Relaxed structures from a DFT study of Al on As's site in AlAs (F-43m)

They can include metastable forms and reference structures, such as a clean host or a free molecule. Learned potentials proposed many of the starting structures, and made any amorphous part.

The perfect supercell (128 Al and 128 As atoms), relaxed in HSE06:
256
Lattice="-11.3653 11.3653 11.3653 11.3653 -11.3653 11.3653 11.3653 11.3653 -11.3653" pbc="T T T"
Al 11.365 8.524 -8.524
Al 8.523 11.365 -8.524
As 7.103 7.103 -7.103
As 12.785 7.103 -7.103
As 9.944 9.945 -7.103
As 7.103 12.786 -7.103
Al 5.682 5.683 -5.682
Al 11.364 5.683 -5.682
Al 8.523 8.524 -5.682
Al 5.682 11.366 -5.682
As 7.103 4.262 -4.262
As 12.785 4.262 -4.262
As 4.261 7.103 -4.262
As 9.944 7.103 -4.262
As 7.103 9.945 -4.262
As 4.261 12.786 -4.262
Al 5.682 2.841 -2.841
Al 11.365 2.841 -2.841
Al 17.047 2.841 -2.841
Al 2.841 5.682 -2.841
Al 8.523 5.682 -2.841
Al 14.206 5.682 -2.841
Al 5.682 8.524 -2.841
Al 11.365 8.524 -2.841
Al 2.841 11.365 -2.841
Al 8.523 11.365 -2.841
Al 5.682 14.207 -2.841
Al 2.841 17.048 -2.841
As 1.42 1.42 -1.421
As 7.103 1.42 -1.42
As 12.785 1.421 -1.42
As 18.468 1.421 -1.421
As 4.261 4.262 -1.42
As 9.944 4.262 -1.42
As 15.626 4.262 -1.421
As 1.42 7.103 -1.421
As 7.103 7.103 -1.421
As 12.785 7.103 -1.421
As 4.261 9.945 -1.42
As 9.944 9.945 -1.421
As 1.42 12.786 -1.42
As 7.103 12.786 -1.421
As 4.261 15.627 -1.42
As 1.42 18.468 -1.421
Al -0.001 0 0
Al 5.682 0 0
Al 11.365 0 0.001
Al 17.047 0 0
Al 2.841 2.841 0
Al 8.523 2.841 0
Al 14.206 2.841 0
Al -0.001 5.683 0
Al 5.682 5.682 0
Al 11.365 5.683 0
Al 2.841 8.524 0
Al 8.523 8.524 0
Al 0 11.365 0
Al 5.682 11.365 0
Al 2.841 14.206 0.001
Al 0 17.048 0
As 1.42 -1.421 1.421
As 7.102 -1.421 1.421
As 12.785 -1.42 1.421
As 18.468 -1.42 1.421
As -1.421 1.421 1.421
As 4.261 1.421 1.421
As 9.944 1.421 1.421
As 15.627 1.421 1.421
As 1.42 4.262 1.421
As 7.103 4.262 1.421
As 12.785 4.262 1.421
As -1.421 7.103 1.421
As 4.262 7.103 1.421
As 9.944 7.103 1.421
As 1.421 9.944 1.421
As 7.103 9.945 1.421
As -1.421 12.786 1.421
As 4.262 12.786 1.421
As 1.42 15.627 1.421
As -1.421 18.469 1.421
Al 5.682 -2.841 2.842
Al 11.364 -2.841 2.842
Al 17.047 -2.841 2.842
Al 2.841 0 2.842
Al 8.523 0 2.842
Al 14.206 0 2.842
Al -0.001 2.841 2.841
Al 5.682 2.841 2.841
Al 11.364 2.841 2.842
Al 17.047 2.841 2.841
Al -2.842 5.683 2.841
Al 2.841 5.682 2.842
Al 8.524 5.683 2.841
Al 14.206 5.682 2.841
Al 0 8.524 2.841
Al 5.682 8.524 2.841
Al 11.365 8.524 2.841
Al -2.842 11.365 2.842
Al 2.841 11.365 2.842
Al 8.524 11.365 2.841
Al -0.001 14.206 2.842
Al 5.682 14.206 2.842
Al -2.842 17.048 2.842
Al 2.841 17.048 2.842
As 7.102 -4.262 4.262
As 12.785 -4.262 4.262
As 4.261 -1.421 4.262
As 9.944 -1.42 4.263
As 15.627 -1.421 4.263
As 1.42 1.421 4.262
As 7.102 1.421 4.262
As 12.785 1.421 4.262
As -1.421 4.262 4.262
As 4.261 4.262 4.262
As 9.944 4.262 4.262
As 15.627 4.262 4.262
As -4.262 7.103 4.262
As 1.42 7.103 4.262
As 7.103 7.103 4.262
As 12.785 7.103 4.262
As -1.421 9.944 4.262
As 4.262 9.944 4.262
As 9.944 9.945 4.262
As -4.262 12.786 4.262
As 1.42 12.786 4.262
As 7.103 12.786 4.262
As -1.421 15.627 4.262
As 4.261 15.627 4.262
Al 5.682 -5.683 5.683
Al 11.365 -5.682 5.683
Al 2.841 -2.841 5.683
Al 8.523 -2.841 5.683
Al 14.206 -2.841 5.683
Al -0.001 0 5.683
Al 5.682 0 5.683
Al 11.365 0 5.683
Al -2.842 2.841 5.683
Al 2.841 2.842 5.683
Al 8.523 2.841 5.683
Al 14.206 2.841 5.683
Al -5.683 5.682 5.682
Al -0.001 5.683 5.683
Al 5.682 5.683 5.683
Al 11.365 5.683 5.683
Al -2.842 8.524 5.683
Al 2.841 8.524 5.683
Al 8.524 8.524 5.683
Al -5.683 11.365 5.683
Al 0 11.365 5.683
Al 5.682 11.365 5.683
Al -2.842 14.206 5.683
Al 2.841 14.206 5.683
As 7.103 -7.103 7.103
As 12.785 -7.103 7.103
As 4.261 -4.262 7.103
As 9.944 -4.262 7.104
As 1.42 -1.421 7.103
As 7.102 -1.42 7.104
As 12.785 -1.42 7.104
As -1.421 1.421 7.103
As 4.261 1.421 7.104
As 9.944 1.421 7.104
As -4.262 4.262 7.103
As 1.42 4.262 7.104
As 7.103 4.262 7.104
As 12.785 4.262 7.104
As -7.104 7.103 7.103
As -1.421 7.103 7.104
As 4.262 7.103 7.104
As 9.944 7.103 7.104
As -4.262 9.944 7.103
As 1.42 9.944 7.104
As 7.103 9.944 7.104
As -7.104 12.786 7.103
As -1.421 12.786 7.104
As 4.261 12.786 7.104
Al 11.365 -8.524 8.524
Al 8.523 -5.683 8.524
Al 5.682 -2.841 8.524
Al 11.365 -2.841 8.524
Al 2.84 0 8.524
Al 8.523 0 8.524
Al -0.001 2.842 8.524
Al 5.682 2.842 8.524
Al 11.365 2.841 8.524
Al -2.842 5.683 8.524
Al 2.841 5.683 8.524
Al 8.523 5.683 8.524
Al -5.683 8.524 8.524
Al -0.001 8.524 8.524
Al 5.682 8.524 8.524
Al 11.365 8.524 8.524
Al -8.524 11.365 8.524
Al -2.842 11.365 8.524
Al 2.841 11.365 8.524
Al 8.523 11.365 8.524
As 9.944 -7.103 9.945
As 7.103 -4.262 9.945
As 4.261 -1.42 9.945
As 9.944 -1.421 9.945
As 1.42 1.421 9.945
As 7.103 1.421 9.945
As -1.421 4.262 9.945
As 4.261 4.262 9.945
As 9.944 4.262 9.945
As -4.263 7.103 9.945
As 1.42 7.104 9.945
As 7.103 7.103 9.945
As -7.104 9.944 9.945
As -1.421 9.945 9.945
As 4.261 9.945 9.945
As 9.944 9.944 9.945
Al 8.523 -8.524 11.365
Al 5.682 -5.683 11.365
Al 2.841 -2.841 11.365
Al 8.523 -2.841 11.365
Al -0.001 0 11.365
Al 5.682 0 11.366
Al -2.842 2.842 11.365
Al 2.841 2.842 11.366
Al 8.523 2.841 11.366
Al -5.683 5.682 11.366
Al -0.001 5.683 11.366
Al 5.682 5.683 11.366
Al -8.525 8.524 11.365
Al -2.842 8.524 11.366
Al 2.841 8.524 11.366
Al 8.524 8.524 11.366
As 7.103 -7.103 12.786
As 4.261 -4.262 12.786
As 1.42 -1.42 12.786
As 7.103 -1.421 12.786
As -1.421 1.421 12.786
As 4.261 1.421 12.786
As -4.263 4.262 12.786
As 1.42 4.262 12.786
As 7.103 4.262 12.786
As -7.104 7.103 12.786
As -1.422 7.103 12.786
As 4.261 7.104 12.787
Al 5.682 -2.841 14.207
Al 2.841 0 14.207
Al -0.001 2.841 14.207
Al 5.682 2.841 14.207
Al -2.842 5.683 14.207
Al 2.841 5.683 14.207
As 4.261 -1.421 15.627
As 1.42 1.421 15.627
As -1.421 4.262 15.628
As 4.261 4.262 15.628
Al 2.841 -2.842 17.048
Al 0 0 17.048
Al -2.842 2.841 17.048
Al 2.841 2.841 17.048
As 1.42 -1.421 18.469
As -1.421 1.42 18.469

A periodic cell (129 Al and 127 As atoms, charge +1, net moment 3 μB), relaxed in HSE06:
256
Lattice="-11.3653 11.3653 11.3653 11.3653 -11.3653 11.3653 11.3653 11.3653 -11.3653" pbc="T T T"
As 7.1 7.104 -7.103
As 12.759 7.121 -7.078
As 9.939 9.948 -7.101
Al 5.68 5.683 -5.682
Al 11.342 5.673 -5.66
Al 8.519 8.523 -5.682
As 7.102 4.264 -4.262
As 12.784 4.261 -4.258
As 4.261 7.103 -4.262
As 9.935 7.107 -4.252
As 7.101 9.944 -4.262
Al 5.692 14.184 -2.864
Al 5.681 2.846 -2.842
Al 11.362 2.838 -2.837
Al 17.046 2.841 -2.837
Al 2.841 5.685 -2.842
Al 8.517 5.681 -2.835
Al 14.203 5.679 -2.832
Al 5.682 8.522 -2.842
Al 11.364 8.523 -2.837
Al 2.842 11.36 -2.842
Al 8.527 11.36 -2.844
As 7.106 1.426 -1.424
As 12.787 1.421 -1.42
As 18.467 1.421 -1.419
As 4.262 4.264 -1.421
As 9.945 4.264 -1.42
As 15.627 4.261 -1.418
As 1.423 7.102 -1.418
As 7.1 7.104 -1.418
As 12.785 7.104 -1.418
As 4.261 9.942 -1.422
As 9.944 9.944 -1.419
As 7.105 12.781 -1.422
As 4.244 15.6 -1.447
Al 5.681 0.024 0.001
Al 11.37 0.001 0.001
Al 17.045 0.001 0
Al 8.525 2.846 0.001
Al 14.207 2.841 0.002
Al 2.837 2.851 -0.003
Al -0.001 5.684 0
Al 5.681 5.684 0.001
Al 11.364 5.683 0.002
Al 2.842 8.522 0.001
Al 8.524 8.522 0
Al -0.002 11.36 0.001
Al 5.686 11.356 -0.003
Al 2.842 14.182 0.001
As 1.393 -1.394 1.439
As 7.13 -1.394 1.402
As 12.788 -1.42 1.42
As 18.466 -1.42 1.421
As 4.261 1.433 1.421
As 9.954 1.43 1.417
As 15.627 1.421 1.421
As 1.419 4.264 1.421
As 7.104 4.264 1.42
As 12.788 4.265 1.42
As -1.421 7.103 1.421
As 4.262 7.103 1.421
As 9.944 7.103 1.421
As 1.419 9.942 1.42
As 7.104 9.942 1.421
As 4.262 12.773 1.42
As 1.394 15.601 1.402
Al 11.374 -2.838 2.845
Al 17.046 -2.842 2.84
Al 2.842 0.024 2.84
Al 14.208 0.001 2.841
Al 19.883 0.001 2.84
Al -0.002 2.847 2.841
Al 11.371 2.847 2.843
Al 17.047 2.841 2.84
Al 5.686 2.85 2.845
Al -2.842 5.683 2.84
Al 2.842 5.684 2.84
Al 8.524 5.684 2.841
Al 14.207 5.684 2.841
Al -0.001 8.522 2.841
Al 5.681 8.523 2.84
Al 11.364 8.523 2.84
Al 2.837 11.356 2.844
Al 8.525 11.36 2.841
Al 5.681 14.182 2.84
Al -0.025 19.888 2.84
Al 8.546 0.022 2.851
Al -0.023 14.184 2.851
Al 5.804 -2.72 2.962
Al 2.72 16.926 2.962
As 7.129 -4.281 4.288
As 12.788 -4.262 4.263
As 4.243 -1.394 4.288
As 9.948 -1.42 4.263
As 15.626 -1.423 4.26
As 1.417 1.426 4.265
As 7.104 1.425 4.263
As 12.786 1.42 4.26
As 18.466 1.421 4.262
As -1.421 4.264 4.262
As 4.261 4.264 4.263
As 9.944 4.262 4.26
As 15.626 4.261 4.26
As -4.262 7.104 4.26
As 1.423 7.104 4.26
As 7.1 7.102 4.259
As 12.785 7.103 4.26
As -1.421 9.944 4.261
As 4.262 9.942 4.263
As 9.945 9.942 4.262
As 1.419 12.782 4.263
As 7.106 12.781 4.265
As -1.425 15.626 4.263
As 4.28 15.6 4.288
Al 5.681 -5.681 5.706
Al 11.37 -5.682 5.684
Al 2.842 -2.843 5.706
Al 8.546 -2.833 5.705
Al 14.208 -2.842 5.683
Al -0.001 0.001 5.683
Al 5.692 0.022 5.705
Al 11.369 0.003 5.686
Al 17.049 -0.006 5.677
Al -2.838 2.838 5.678
Al 2.842 2.846 5.684
Al 8.527 2.846 5.686
Al 14.207 2.84 5.678
Al 0.006 5.681 5.677
Al 5.682 5.684 5.683
Al 11.364 5.683 5.678
Al -2.841 8.523 5.678
Al 2.841 8.522 5.683
Al 8.517 8.525 5.677
Al -0.004 11.361 5.686
Al 5.681 11.36 5.683
Al -2.846 14.204 5.686
Al 2.831 14.184 5.705
As 7.106 -7.106 7.108
As 12.787 -7.103 7.104
As 4.262 -4.262 7.115
As 9.954 -4.266 7.113
As 1.418 -1.418 7.108
As 7.104 -1.42 7.107
As 12.786 -1.422 7.103
As -1.421 1.42 7.103
As 4.257 1.43 7.113
As 9.944 1.421 7.104
As 15.623 1.411 7.094
As -4.261 4.261 7.099
As 1.421 4.264 7.104
As 7.101 4.262 7.103
As 12.782 4.259 7.099
As -1.412 7.108 7.094
As 4.262 7.103 7.103
As 9.935 7.099 7.094
As -4.26 9.947 7.099
As 1.422 9.944 7.103
As 7.102 9.943 7.103
As -1.421 12.786 7.104
As 4.266 12.776 7.113
Al 11.362 -8.519 8.521
Al 8.524 -5.682 8.529
Al 5.686 -2.838 8.533
Al 11.371 -2.84 8.53
Al 2.842 0.001 8.529
Al 8.526 0.003 8.529
Al 0.004 2.838 8.521
Al 5.684 2.847 8.53
Al 11.364 2.841 8.523
Al -2.819 5.673 8.502
Al 2.843 5.683 8.523
Al 8.518 5.683 8.523
Al 14.207 5.683 8.501
Al -5.685 8.522 8.501
Al 0.005 8.523 8.523
Al 5.68 8.524 8.523
Al 11.342 8.533 8.502
Al -2.841 11.366 8.523
Al 2.839 11.359 8.53
Al 8.518 11.369 8.521
As 12.784 -9.941 9.944
As 9.944 -7.103 9.946
As 7.104 -4.263 9.947
As 4.261 -1.42 9.947
As 9.944 -1.422 9.945
As 1.421 1.421 9.946
As 7.101 1.42 9.945
As 12.782 1.416 9.942
As -1.417 4.26 9.944
As 4.261 4.264 9.947
As 9.939 4.259 9.942
As -4.235 7.122 9.918
As 1.423 7.104 9.944
As 7.1 7.103 9.944
As 12.758 7.085 9.918
As -1.416 9.948 9.941
As 4.263 9.942 9.947
As 9.94 9.946 9.943
As -7.086 9.971 9.919
Al -5.562 5.562 11.244
Al -8.646 8.644 11.245
Al 11.342 -11.343 11.356
Al 8.517 -8.517 11.364
Al 5.681 -5.681 11.366
Al 2.842 -2.843 11.366
Al 8.524 -2.842 11.367
Al 0.006 -0.007 11.364
Al 5.682 0 11.367
Al -2.819 2.818 11.357
Al 2.843 2.84 11.365
Al 8.518 2.84 11.367
Al 0.009 5.679 11.362
Al 5.681 5.684 11.366
Al 11.34 5.684 11.367
Al -2.817 8.522 11.366
Al 2.842 8.523 11.366
Al 8.514 8.528 11.362
As 9.934 -9.934 12.79
As 7.1 -7.1 12.787
As 4.262 -4.262 12.786
As 1.423 -1.424 12.787
As 7.1 -1.423 12.785
As -1.41 1.41 12.79
As 4.261 1.42 12.786
As 9.934 1.411 12.782
As -4.236 4.235 12.804
As 1.423 4.261 12.786
As 7.1 4.261 12.786
Al -7.103 7.103 12.786
As -1.408 7.103 12.786
As 4.261 7.103 12.786
As 9.931 7.103 12.786
Al 5.681 -2.842 14.205
Al 2.842 0 14.205
Al 8.517 -0.006 14.208
Al 0.005 2.84 14.206
Al 5.68 2.841 14.206
Al -2.818 5.684 14.205
Al 2.842 5.684 14.206
Al 8.514 5.679 14.21
As 4.262 -1.42 15.625
As 1.422 1.42 15.627
As 7.102 1.421 15.626
As -1.416 4.259 15.63
As 4.263 4.264 15.625
Al 5.685 -5.686 17.039
Al 2.838 -2.838 17.039
Al -0.003 0.003 17.043
Al 5.682 0.001 17.043
Al -2.841 2.841 17.048
Al 2.84 2.847 17.042
As 4.261 -4.262 18.457
As 1.419 -1.42 18.465
As -1.421 1.421 18.468
As 4.266 1.43 18.459
Al 2.831 0.022 19.867

A periodic cell (129 Al and 127 As atoms, net moment 2 μB), relaxed in HSE06:
256
Lattice="-11.3653 11.3653 11.3653 11.3653 -11.3653 11.3653 11.3653 11.3653 -11.3653" pbc="T T T"
Al 8.523 11.365 -8.522
As 7.102 7.105 -7.104
As 9.943 9.944 -7.103
As 7.103 12.787 -7.102
Al 11.352 5.68 -5.673
Al 8.523 8.524 -5.681
As 7.101 4.266 -4.262
As 4.261 7.103 -4.262
As 9.935 7.104 -4.255
As 7.102 9.945 -4.261
Al 5.683 14.19 -2.851
Al 5.682 2.849 -2.843
Al 11.365 2.841 -2.84
Al 2.841 5.684 -2.84
Al 8.519 5.685 -2.837
Al 14.206 5.683 -2.849
Al 5.682 8.523 -2.84
Al 11.369 8.525 -2.849
Al 2.841 11.357 -2.843
Al 8.525 11.364 -2.841
As 1.419 1.423 -1.417
As 7.109 1.435 -1.427
As 12.79 1.423 -1.422
As 18.467 1.424 -1.423
As 4.261 4.264 -1.419
As 9.947 4.268 -1.422
As 15.628 4.264 -1.426
As 1.423 7.102 -1.417
As 7.1 7.104 -1.417
As 12.788 7.105 -1.426
As 4.262 9.942 -1.419
As 9.948 9.943 -1.423
As 7.103 12.784 -1.417
As 4.242 15.6 -1.434
Al 5.764 16.955 -0.08
Al 5.7 0.022 0.006
Al 11.373 0.006 0.001
Al 17.048 0.003 -0.001
Al 2.841 2.845 0.003
Al 14.211 2.845 -0.003
Al 8.53 2.851 0
Al 5.682 5.684 0.003
Al 11.369 5.688 -0.003
Al 2.841 8.523 0.003
Al 8.526 8.524 -0.001
Al 5.682 11.362 0.002
Al 2.823 14.184 0.006
As 1.404 -1.402 1.447
As 12.788 -1.418 1.422
As 18.467 -1.418 1.421
As 7.188 -1.333 1.408
As 4.265 1.428 1.423
As 15.628 1.423 1.42
As 9.979 1.456 1.417
As 1.418 4.264 1.421
As 7.105 4.265 1.422
As 12.799 4.276 1.417
As 4.261 7.103 1.423
As 9.947 7.105 1.42
As 1.418 9.941 1.422
As 7.105 9.943 1.421
As 4.258 12.778 1.423
As 1.335 15.54 1.408
Al 11.368 -2.836 2.845
Al 17.048 -2.841 2.841
Al 5.777 -2.735 2.815
Al 14.208 0.003 2.842
Al -0.001 2.844 2.844
Al 5.687 2.846 2.845
Al 17.048 2.842 2.842
Al 11.387 2.863 2.844
Al -2.843 5.683 2.842
Al 2.84 5.683 2.841
Al 8.527 5.685 2.842
Al 14.212 5.689 2.843
Al -0.004 8.521 2.842
Al 5.683 8.524 2.841
Al 11.366 8.524 2.842
Al 2.835 11.361 2.845
Al 8.524 11.363 2.844
Al 2.746 16.941 2.814
Al -2.845 17.043 2.845
Al 2.858 0.007 2.855
Al 8.575 0.053 2.851
Al -0.052 14.154 2.851
Al 5.665 14.199 2.855
Al -0.004 19.871 2.854
As 12.786 -4.263 4.262
As 7.115 -4.238 4.267
As 4.282 -1.401 4.273
As 9.953 -1.413 4.267
As 15.626 -1.422 4.26
As 1.42 1.424 4.263
As 7.11 1.431 4.268
As 12.79 1.425 4.263
As -1.423 4.263 4.264
As 4.26 4.263 4.262
As 9.949 4.267 4.264
As 15.628 4.263 4.264
As -4.264 7.102 4.264
As 1.421 7.104 4.261
As 7.102 7.103 4.261
As 12.787 7.105 4.264
As -1.426 9.939 4.264
As 4.263 9.943 4.262
As 9.946 9.944 4.264
As 1.413 12.775 4.268
As 7.103 12.783 4.263
As -1.43 15.62 4.267
As 4.241 15.608 4.272
As 1.409 18.445 4.266
Al 11.365 -5.683 5.684
Al 17.047 -5.68 5.681
Al 2.85 -2.851 5.659
Al 8.536 -2.838 5.693
Al 14.207 -2.844 5.681
Al 0.002 -0.002 5.682
Al 5.685 0.017 5.696
Al 11.372 0.003 5.687
Al 17.049 -0.005 5.679
Al -2.841 2.841 5.685
Al 2.84 2.844 5.685
Al 8.527 2.849 5.687
Al 14.208 2.842 5.684
Al -5.681 5.68 5.684
Al 0.003 5.682 5.68
Al 5.68 5.684 5.682
Al 11.366 5.685 5.684
Al -2.843 8.522 5.685
Al 2.842 8.523 5.682
Al 8.52 8.525 5.68
Al -5.685 11.364 5.684
Al -0.004 11.358 5.687
Al 5.683 11.363 5.685
Al -2.849 14.204 5.687
Al 2.838 14.19 5.695
As 12.786 -7.103 7.105
As 4.261 -4.262 7.096
As 9.953 -4.263 7.11
As 1.428 -1.428 7.089
As 7.106 -1.417 7.104
As 12.788 -1.425 7.103
As -1.42 1.419 7.104
As 4.26 1.432 7.112
As 9.944 1.421 7.104
As 15.625 1.411 7.098
As -4.263 4.262 7.109
As 1.419 4.264 7.106
As 7.099 4.265 7.104
As 12.784 4.261 7.105
As -7.104 7.103 7.103
As -1.414 7.105 7.1
As 4.261 7.103 7.105
As 9.937 7.102 7.1
As -4.261 9.946 7.105
As 1.424 9.942 7.104
As 7.104 9.943 7.106
As -1.422 12.785 7.104
As 4.263 12.774 7.112
As 1.417 15.624 7.104
Al 11.363 -8.522 8.524
Al 8.52 -5.683 8.516
Al 5.682 -2.841 8.517
Al 11.369 -2.843 8.528
Al 2.84 -0.003 8.517
Al 8.523 0 8.525
Al 0 2.84 8.525
Al 5.681 2.847 8.53
Al 11.362 2.839 8.526
Al -2.829 5.682 8.517
Al 2.841 5.683 8.526
Al 8.517 5.683 8.524
Al 14.206 5.683 8.518
Al -5.683 8.523 8.518
Al 0.006 8.524 8.524
Al 5.682 8.523 8.526
Al 11.351 8.524 8.517
Al -2.839 11.368 8.526
Al 2.842 11.359 8.53
Al 8.523 11.367 8.525
Al 5.683 14.21 8.517
As 9.941 -7.102 9.942
As 7.1 -4.264 9.939
As 4.26 -1.422 9.939
As 9.941 -1.426 9.943
As 1.421 1.417 9.942
As 7.098 1.418 9.944
As 12.779 1.406 9.938
As -1.421 4.261 9.949
As 4.26 4.266 9.95
As 9.932 4.256 9.939
As -4.243 7.12 9.937
As 1.421 7.103 9.947
As 7.102 7.104 9.947
As 12.765 7.087 9.936
As -1.41 9.95 9.939
As 4.263 9.941 9.95
As 9.944 9.945 9.949
As -7.084 9.971 9.932
Al -8.607 8.616 11.285
Al 11.354 -11.353 11.368
Al 8.519 -8.519 11.363
Al 5.681 -5.682 11.361
Al 11.362 -5.683 11.364
Al 2.842 -2.842 11.361
Al 8.519 -2.846 11.362
Al 0.004 -0.005 11.363
Al 5.677 -0.004 11.363
Al 11.358 -0.009 11.366
Al -2.831 2.83 11.368
Al 2.84 2.839 11.364
Al 8.516 2.835 11.366
Al 0.002 5.683 11.368
Al 5.682 5.684 11.369
Al 11.346 5.666 11.372
Al -2.823 8.541 11.373
Al 2.841 8.523 11.369
Al 8.521 8.524 11.368
As 9.936 -9.936 12.79
As 7.1 -7.101 12.786
As 4.261 -4.262 12.783
As 9.941 -4.263 12.786
As 1.423 -1.423 12.786
As 7.089 -1.434 12.782
As -1.414 1.412 12.79
As 4.26 1.418 12.785
As 9.909 1.385 12.782
As -4.246 4.244 12.813
As 1.421 4.26 12.786
As 7.1 4.26 12.787
As -1.415 7.107 12.788
As 4.261 7.103 12.788
As 9.938 7.1 12.788
Al -7.103 7.104 12.872
Al 5.676 -2.847 14.208
Al 2.84 -0.001 14.207
Al 8.501 -0.022 14.209
Al 0 2.842 14.209
Al 5.68 2.838 14.207
Al -2.838 5.701 14.219
Al 2.84 5.682 14.206
As 4.26 -1.422 15.629
As 1.42 1.42 15.629
As 7.098 1.417 15.629
As -1.42 4.263 15.627
As 4.262 4.264 15.625
Al 2.839 -2.839 17.049
Al -0.001 0.001 17.05
Al -2.844 2.844 17.047
Al 2.84 2.846 17.044
Al -5.692 5.692 17.024
As 1.42 -1.42 18.474
As -1.422 1.422 18.469
As 4.264 1.43 18.463
As -4.27 4.269 18.455
Al 2.84 0.017 19.88
